Relaxed surfaces of BaSiSe3 (C2/m)

Miller indices refer to the conventional cell with roughly a = 11.6 Å, b = 9.5 Å, c = 5.5 Å, beta = 94.7°. A slab's termination, or an adsorbate's site, needn't be the most stable one. Unless it was free, the lattice is the bulk crystal's, which may come from another functional.

A (11-1) slab (6 Ba, 18 Se and 6 Si atoms), relaxed in r2SCAN+rVV10:
30
Lattice="7.3432 0 0 1.1158 8.8603 0 0 0 28.062" pbc="T T F"
Se 1.372 3.075 7.979
Se 5.144 2.824 8.221
Se 3.553 6.06 8.903
Si 3.181 3.87 8.957
Ba 6.873 5.289 9.599
Ba 1.601 0.289 10.004
Se 6.221 8.57 10.247
Si 5.225 1.933 10.351
Se 3.306 2.946 11.137
Se 7.007 2.534 11.559
Se 1.316 6.195 12.276
Se 5.093 5.887 12.605
Se 2.329 0.248 13.203
Si 3.139 6.913 13.302
Ba 6.829 8.626 13.631
Ba 1.448 3.323 14.431
Si 5.138 5.035 14.76
Se 4.832 2.841 14.859
Se 3.184 6.062 15.457
Se 6.961 5.754 15.786
Se 0.155 0.554 16.503
Se 3.855 0.143 16.925
Si 1.937 1.155 17.711
Se 2.057 3.379 17.815
Ba 5.561 2.799 18.058
Ba 1.404 6.66 18.463
Si 5.097 8.079 19.105
Se 4.724 5.889 19.159
Se 2.018 0.264 19.841
Se 5.789 0.013 20.083

A (110) slab (4 Ba, 12 Se and 4 Si atoms), relaxed in r2SCAN+rVV10:
20
Lattice="5.3381 0 0 0.25 7.339 0 0 0 29.0425" pbc="T T F"
Se 1.267 3.457 7.827
Ba 1.362 0.304 9.05
Si 5.393 3.928 9.573
Se 4.278 5.873 9.656
Se 4.099 2.073 10.185
Se 1.245 3.943 11.615
Si 5.328 2.092 12.155
Se 1.222 0.241 12.365
Ba 4.193 5.737 13.201
Se 4.085 2.443 13.944
Se 1.503 4.896 15.098
Ba 1.395 1.602 15.841
Se 4.367 7.098 16.678
Si 0.26 5.247 16.887
Se 4.343 3.396 17.428
Se 1.489 5.266 18.858
Se 1.31 1.466 19.387
Si 0.195 3.411 19.469
Ba 4.227 7.035 19.992
Se 4.321 3.882 21.216

A (001) slab (6 Ba, 18 Se and 6 Si atoms), relaxed in r2SCAN+rVV10:
30
Lattice="7.3432 0 0 -1.2975 7.2277 0 0 0 29.1036" pbc="T T F"
Se 2.295 0.557 7.844
Se 5.903 4.87 7.844
Se 2.224 4.282 8.022
Ba 6.048 1.084 8.102
Si 2.218 2.293 9.203
Si 4.181 4.639 9.203
Se 4.19 2.637 10.384
Ba 0.472 5.747 10.49
Se 0.436 2.28 10.555
Se 3.879 6.396 10.555
Se 2.642 0.339 13.259
Ba 6.095 1.044 13.251
Se 6.179 4.568 13.259
Se 2.425 4.114 13.364
Si 2.394 2.124 14.552
Si 4.378 4.496 14.552
Se 4.348 2.506 15.74
Se 0.594 2.052 15.845
Se 4.131 6.281 15.845
Ba 0.677 5.576 15.852
Se 2.894 0.224 18.548
Se 6.337 4.34 18.548
Ba 6.3 0.872 18.613
Se 2.582 3.982 18.719
Si 2.592 1.98 19.9
Si 4.554 4.327 19.9
Ba 0.725 5.536 21.001
Se 4.548 2.338 21.082
Se 0.87 1.75 21.26
Se 4.477 6.063 21.26

A (401) slab (10 Ba, 30 Se and 10 Si atoms), relaxed in r2SCAN+rVV10 with the first 18 atoms held:
50
Lattice="9.4229 0 0 -4.7114 12.29 0 0 0 29.1798" pbc="T T F"
Se 0 10.048 12.652
Se 2.755 4.099 12.788
Se 6.668 4.099 12.788
Ba 4.711 10.58 13.307
Ba 4.711 1.465 13.429
Se -2.755 7.946 13.948
Se 2.755 7.946 13.948
Se 0 1.997 14.084
Si 1.546 3.65 14.59
Si 7.877 3.65 14.59
Se 0 5.303 15.096
Se -1.956 11.644 15.232
Se 1.956 11.644 15.232
Ba 4.711 5.835 15.751
Ba 0 9.01 15.873
Se 2.755 3.201 16.392
Se 6.668 3.201 16.392
Se 4.711 9.542 16.528
Se 1.75 1.735 8.198
Se 7.672 1.735 8.198
Se 0 11.722 9.045
Ba 4.711 11.465 9.191
Si 3.19 1.028 9.688
Si 6.233 1.028 9.688
Se 4.711 2.678 10.3
Se -2.877 8.866 10.389
Se 2.877 8.866 10.389
Ba 0 2.983 10.876
Se 2.051 0.398 11.562
Se 7.372 0.398 11.562
Ba 4.711 6.49 11.578
Se 0 6.76 11.555
Si -1.538 8.403 12.09
Si 1.538 8.403 12.09
Si -3.173 11.187 17.09
Si 3.173 11.187 17.09
Se 0 0.54 17.624
Ba 4.711 0.809 17.602
Se -2.051 6.902 17.618
Se 2.051 6.902 17.618
Ba 0 4.317 18.304
Se -1.835 10.724 18.791
Se 1.835 10.724 18.791
Se 4.711 4.622 18.879
Si 3.19 6.272 19.491
Si 6.233 6.272 19.491
Ba 0 8.125 19.988
Se 4.711 7.868 20.135
Se -1.75 5.565 20.982
Se 1.75 5.565 20.982

A (51-1) slab (12 Ba, 36 Se and 12 Si atoms), relaxed in r2SCAN+rVV10 with the first 26 atoms held:
60
Lattice="10.8299 0 0 -1.0398 12.7077 0 0 0 29.2" pbc="T T F"
Se 4.709 1.651 12.013
Se 1.098 2.438 12.19
Ba 8.894 3.964 12.234
Ba 0.896 8.744 12.853
Se 8.692 10.27 12.896
Se 5.081 11.057 13.073
Si 2.754 1.399 13.234
Se 5.893 4.873 13.393
Se 1.266 11.999 13.75
Si 5.444 2.765 13.909
Se 2.078 5.815 14.07
Se 9.297 6.602 14.247
Ba 6.263 8.128 14.291
Ba 10.135 0.2 14.909
Se 7.1 1.727 14.953
Se 3.489 2.514 15.13
Si 0.123 5.564 15.291
Se 3.262 9.038 15.45
Se 10.504 3.456 15.807
Si 2.813 6.93 15.966
Se -0.553 9.98 16.127
Se 6.666 10.767 16.304
Ba 3.632 12.293 16.347
Ba 7.503 4.365 16.966
Se 4.469 5.891 17.01
Se 0.858 6.678 17.187
Se 8.614 6.233 7.762
Se 4.86 6.272 8.261
Ba 2.327 8.083 8.788
Si 6.835 5.662 9.135
Se -0.634 9.277 9.293
Si 9.489 7.184 9.647
Se 6.747 3.545 9.765
Se 6.295 10.326 9.903
Se 2.63 10.975 10.104
Se 0.415 6.045 10.577
Ba -0.354 12.141 10.782
Ba 3.773 4.598 10.922
Se 7.625 6.937 10.981
Si 4.381 10.055 11.121
Se 8.699 0.731 11.525
Se 3.876 7.927 11.703
Si 7.016 11.348 11.825
Si 8.341 9.689 17.375
Se 1.691 0.402 17.497
Se 7.698 7.598 17.675
Si 0.146 10.981 18.079
Se 8.772 1.392 18.219
Ba 1.794 3.731 18.278
Ba 4.881 8.895 18.418
Se 5.152 2.284 18.623
Se 1.898 10.062 19.096
Se 9.063 10.71 19.297
Se 9.651 4.784 19.435
Si 6.909 1.144 19.553
Se 5.161 11.759 19.907
Si 9.563 2.667 20.065
Ba 3.24 0.246 20.412
Se 0.707 2.057 20.939
Se 7.784 2.096 21.438

A (22-1) slab (8 Ba, 24 Se and 8 Si atoms), relaxed in r2SCAN+rVV10 with the first 10 atoms held:
40
Lattice="7.3432 0 0 0.934 12.7159 0 0 0 28.4821" pbc="T T F"
Si 5.13 5.712 13.72
Ba 1.424 4.015 13.912
Se 2.283 0.729 13.962
Se 3.172 6.91 14.048
Se 1.161 10.353 14.006
Se 4.923 10.196 14.434
Se 4.878 3.661 14.52
Se 6.935 6.753 14.477
Ba 5.738 0.375 14.57
Si 2.965 11.394 14.762
Se 3.314 4.533 7.922
Se 1.618 1.175 8.055
Se 5.386 1.402 8.326
Si 3.327 2.467 8.645
Ba 7.465 3.99 8.74
Si 5.372 1.292 10.626
Se 3.434 9.039 10.801
Se 3.429 2.422 11.028
Ba 2.623 12.296 10.959
Se 1.184 6.036 11.105
Se 6.186 11.897 11.343
Se 5.016 5.779 11.385
Se 7.144 2.29 11.549
Si 3.085 7.041 11.68
Ba 6.647 8.674 11.799
Ba 1.449 8.432 16.683
Si 5.01 10.065 16.802
Se 7.36 2.101 16.933
Se 1.909 5.209 17.139
Se 3.08 11.327 17.097
Se 6.911 11.071 17.377
Se 3.733 1.969 17.454
Ba 5.473 4.81 17.524
Se 4.662 8.067 17.681
Si 1.789 3.098 17.856
Ba 7.04 0.4 19.742
Si 3.834 1.923 19.837
Se 1.776 2.989 20.156
Se 5.544 3.215 20.427
Se 4.782 12.573 20.56

A (22-1) slab (12 Ba, 36 Se and 12 Si atoms), relaxed in r2SCAN+rVV10 with the first 10 atoms held:
60
Lattice="7.3432 0 0 0.934 12.7159 0 0 0 34.5445" pbc="T T F"
Si 4.949 10.103 16.751
Ba 1.242 8.405 16.943
Se 7.388 2.027 17.037
Se 2.101 5.12 16.994
Se 2.99 11.3 17.079
Se 3.808 1.871 17.466
Se 6.753 11.144 17.508
Ba 5.556 4.765 17.601
Se 4.697 8.051 17.551
Si 1.849 3.068 17.793
Se 3.277 4.474 7.922
Se 1.595 1.108 8.086
Se 5.372 1.356 8.324
Si 3.304 2.41 8.651
Ba 7.446 3.929 8.762
Si 5.354 1.225 10.621
Se 3.475 8.989 10.687
Se 3.423 2.375 11.03
Ba 2.643 12.228 10.995
Se 1.152 6.024 11.073
Se 6.143 11.822 11.305
Se 4.998 5.72 11.36
Se 7.124 2.19 11.597
Si 3.076 7.02 11.6
Ba 6.619 8.61 11.871
Si 5.034 5.681 13.692
Ba 1.43 4.038 13.892
Se 2.386 0.736 13.998
Se 3.141 6.979 13.954
Se 1.219 10.373 13.951
Se 4.952 10.216 14.441
Ba 5.777 0.394 14.455
Se 4.774 3.648 14.53
Se 6.837 6.658 14.571
Si 2.995 11.411 14.778
Si 3.803 1.76 19.766
Se 7.305 6.512 19.974
Se 2.024 9.523 20.015
Ba 0.087 0.061 20.089
Se 1.846 2.955 20.103
Se 4.412 12.435 20.547
Se 5.579 2.798 20.593
Se 3.657 6.192 20.591
Ba 5.368 9.133 20.652
Si 1.764 7.49 20.852
Ba 7.522 4.561 22.673
Si 3.722 6.151 22.945
Se 7.018 10.981 22.947
Se 0.655 1.349 23.24
Se 1.801 7.45 23.184
Ba 4.155 0.943 23.549
Se 5.646 7.147 23.471
Se 3.375 10.796 23.515
Se 3.323 4.181 23.858
Si 1.444 11.946 23.924
Ba 6.696 9.242 25.783
Si 3.494 10.761 25.893
Se 1.426 11.815 26.22
Se 5.203 12.062 26.459
Se 3.522 8.697 26.623

A (20-1) slab (6 Ba, 18 Se and 6 Si atoms), relaxed in r2SCAN+rVV10 with the first 10 atoms held:
30
Lattice="8.9303 0 0 -3.9589 8.0048 0 0 0 27.173" pbc="T T F"
Se -0.611 5.925 11.859
Ba -3.482 7.708 12.037
Se 3.28 1.207 13.558
Se -0.432 2.571 13.615
Se 5.343 4.53 13.558
Si -1.371 4.578 13.587
Si 0.26 7.204 13.587
Se 2.475 7.252 13.615
Ba 2.37 4.074 15.136
Se -0.501 5.857 15.314
Se 2.461 4.018 7.808
Ba -0.296 5.73 8.657
Se -0.508 2.564 9.489
Si 1.698 2.651 9.543
Si 3.348 5.307 9.543
Se 2.448 7.323 9.489
Se 2.787 0.717 9.646
Se 5.564 5.188 9.646
Ba 5.46 2.155 11.182
Se 2.527 3.977 11.274
Se -3.639 7.806 15.899
Ba 6.318 1.622 15.991
Se 0.06 3.06 17.527
Se 2.255 6.594 17.527
Si 1.149 1.127 17.63
Si 4.471 6.475 17.63
Se 3.355 1.214 17.684
Se 5.371 4.459 17.684
Ba -0.815 6.053 18.516
Se -3.573 7.765 19.365

A (31-1) slab (8 Ba, 24 Se and 8 Si atoms), relaxed in r2SCAN+rVV10 with the first 14 atoms held:
40
Lattice="8.9303 0 0 -1.9299 10.6565 0 0 0 27.9547" pbc="T T F"
Si -0.26 8.16 12.002
Se 6.455 8.215 12.011
Si 1.371 5.722 12.978
Se 3.587 5.667 12.97
Ba 8.453 0.62 13.35
Se 0.432 3.869 13.75
Se 3.652 9.555 13.848
Se 0.501 7.551 14.106
Se 5.651 2.581 14.205
Ba 6.56 5.829 14.604
Si 4.712 0.728 14.977
Se 2.496 0.783 14.985
Se 6.628 8.891 15.944
Si 4.413 8.946 15.952
Se 6.798 3.408 7.858
Se 5.965 7.052 8.312
Si 5.518 4.966 9.005
Se 3.326 4.652 9.056
Ba 7.012 9.874 9.199
Si 7.261 2.572 9.938
Se 0.489 2.151 10.324
Se 6.167 0.63 10.437
Ba 3.446 7.702 10.409
Se 0.529 6.277 10.886
Se 0.783 9.887 11.048
Se 6.372 4.343 11.129
Ba 3.536 2.602 11.607
Ba 2.547 3.848 16.347
Se -0.29 2.107 16.825
Se 3.37 7.219 16.907
Se 5.553 0.173 17.069
Se -0.084 5.819 17.518
Ba 0.707 9.404 17.546
Se 5.594 4.298 17.631
Si 7.752 3.878 18.017
Ba 6.072 7.232 18.755
Se 2.757 1.798 18.899
Si 0.565 1.483 18.95
Se -1.812 10.054 19.643
Se 8.215 3.042 20.097

A (312) slab (12 Ba, 36 Se and 12 Si atoms), relaxed in r2SCAN+rVV10 with the first 30 atoms held:
60
Lattice="9.2243 0 0 -3.6353 14.7746 0 0 0 30.9465" pbc="T T F"
Se 0.734 14.363 12.612
Si 2.094 0.027 12.699
Se 2.544 7.439 12.662
Ba 2.572 3.971 13.298
Se 5.998 9.401 13.268
Ba 7.607 1.345 13.494
Se 0.546 10.69 13.525
Si -1.14 5.289 14.094
Se 3.999 12.652 14.13
Se 5.809 5.727 14.181
Se 1.366 0.495 14.739
Se -0.444 7.419 14.688
Si 6.506 7.858 14.776
Se 4.82 2.457 15.345
Ba -2.241 11.802 15.375
Se -0.632 3.745 15.601
Ba 2.794 9.175 15.571
Se 2.822 5.708 16.207
Si 3.272 13.119 16.171
Se 0.997 13.558 16.258
Se 7.603 0.475 16.765
Se 5.778 8.325 16.816
Si 5.328 0.913 16.852
Se 0.007 10.287 17.422
Ba 5.806 4.857 17.452
Ba 1.617 2.231 17.648
Se 3.78 11.576 17.678
Si 2.094 6.175 18.248
Se -0.181 6.613 18.335
Se -1.991 13.538 18.284
Se 5.354 3.264 8.043
Se 2.253 8.464 9.27
Ba 4.076 0.765 9.579
Si 4.836 4.279 9.908
Se 0.86 11.949 9.92
Se 2.54 4.774 10.031
Se 5.488 6.518 10.248
Si 3.213 6.91 10.528
Se 1.319 1.479 11.219
Ba -0.454 7.993 11.424
Ba 3.282 10.443 11.571
Se 5.218 2.93 11.694
Si 0.08 12.25 11.966
Se -0.465 4.747 12.063
Se -2.203 12.637 12.08
Se 4.653 1.455 18.883
Se 2.756 8.34 18.866
Si 0.473 8.727 18.981
Se 8.194 3.272 19.252
Ba 6.496 10.533 19.375
Ba 1.007 12.984 19.522
Se 2.869 4.723 19.728
Si -2.66 14.066 20.419
Se 4.289 14.459 20.699
Se 1.649 1.428 20.916
Si 8.576 1.923 21.039
Se -0.307 9.028 21.027
Ba 0.113 5.437 21.368
Se -1.7 12.512 21.676
Se 8.059 2.938 22.903

A (021) slab (8 Ba, 24 Se and 8 Si atoms), relaxed in r2SCAN+rVV10 with the first 20 atoms held:
40
Lattice="8.9303 0 0 2.124 8.9764 0 0 0 32.2242" pbc="T T F"
Se 8.385 1.269 13.133
Si 1.67 1.266 13.188
Ba 7.536 8.638 13.473
Se 2.431 3.424 13.563
Se 5.403 6.077 13.732
Se 1.692 6.669 14.962
Se 2.541 0.345 15.13
Ba 8.49 4.108 15.22
Si 3.301 2.503 15.505
Se 5.517 2.501 15.561
Se 7.467 7.642 16.664
Si 9.683 7.639 16.719
Ba 4.494 6.035 17.004
Se 8.32 0.821 17.094
Se 2.362 3.473 17.263
Se 7.581 4.066 18.493
Se 1.623 6.718 18.661
Ba 5.448 1.504 18.751
Si 2.384 8.876 19.036
Se 4.599 8.874 19.092
Se 6.064 2.7 8.084
Se 2.667 4.114 9.506
Si 4.882 3.773 9.564
Se 5.652 6.002 9.959
Ba 8.71 2.711 10.12
Se 2.527 0.363 11.357
Se 5.658 2.975 11.668
Ba 2.878 6.514 11.749
Si 6.365 5.141 11.944
Se 8.593 5.416 12.109
Se 4.392 4.727 20.115
Si 6.619 5.002 20.28
Ba 1.176 3.628 20.475
Se 7.326 7.167 20.556
Se 8.333 0.803 20.868
Ba 4.275 7.431 22.104
Se 7.332 4.14 22.265
Se 10.318 6.028 22.718
Si 8.102 6.369 22.66
Se 6.92 7.442 24.14

A (021) slab (12 Ba, 36 Se and 12 Si atoms), relaxed in r2SCAN+rVV10 with the first 20 atoms held:
60
Lattice="8.9303 0 0 2.124 8.9764 0 0 0 39.2859" pbc="T T F"
Se 7.467 7.642 16.664
Si 9.683 7.639 16.719
Ba 4.494 6.035 17.004
Se 8.32 0.821 17.094
Se 2.362 3.473 17.263
Se 7.581 4.066 18.493
Se 1.623 6.718 18.661
Ba 5.448 1.504 18.751
Si 2.384 8.876 19.036
Se 4.599 8.874 19.092
Se 4.426 5.038 20.194
Si 6.642 5.036 20.25
Ba 1.453 3.431 20.535
Se 7.402 7.194 20.625
Se 8.251 0.87 20.793
Se 4.539 1.462 22.023
Se 7.512 4.115 22.192
Ba 4.531 7.877 22.282
Se 1.558 6.27 22.622
Si 8.272 6.273 22.567
Se 6.117 2.689 8.047
Se 2.705 4.047 9.449
Si 4.922 3.75 9.523
Se 5.676 5.983 9.94
Ba 8.739 2.656 10.075
Se 2.477 0.249 11.353
Se 5.664 2.974 11.645
Ba 2.946 6.319 11.798
Si 6.442 5.121 11.908
Se 8.667 5.373 12.013
Se 8.329 1.338 13.102
Si 1.621 1.167 13.164
Ba 7.512 8.72 13.498
Se 2.4 3.34 13.566
Se 5.58 6.038 13.762
Se 1.711 6.691 14.959
Se 2.508 0.302 15.138
Ba 8.469 4.158 15.179
Si 3.275 2.462 15.518
Se 5.492 2.483 15.578
Se 1.41 2.453 23.708
Si 3.627 2.474 23.768
Ba 7.363 0.777 24.106
Se 4.393 4.634 24.148
Se 7.314 7.221 24.327
Se 3.445 7.874 25.524
Se 4.501 1.596 25.72
Ba 1.513 5.192 25.788
Si 5.281 3.769 26.122
Se 7.503 3.597 26.184
Se 9.289 8.539 27.273
Si 2.583 8.791 27.378
Ba 6.08 7.593 27.487
Se 1.237 1.962 27.641
Se 4.425 4.687 27.933
Ba 7.092 2.279 29.21
Se 3.349 7.929 29.346
Se 4.197 0.888 29.837
Si 1.979 1.185 29.763
Se 0.784 2.247 31.239
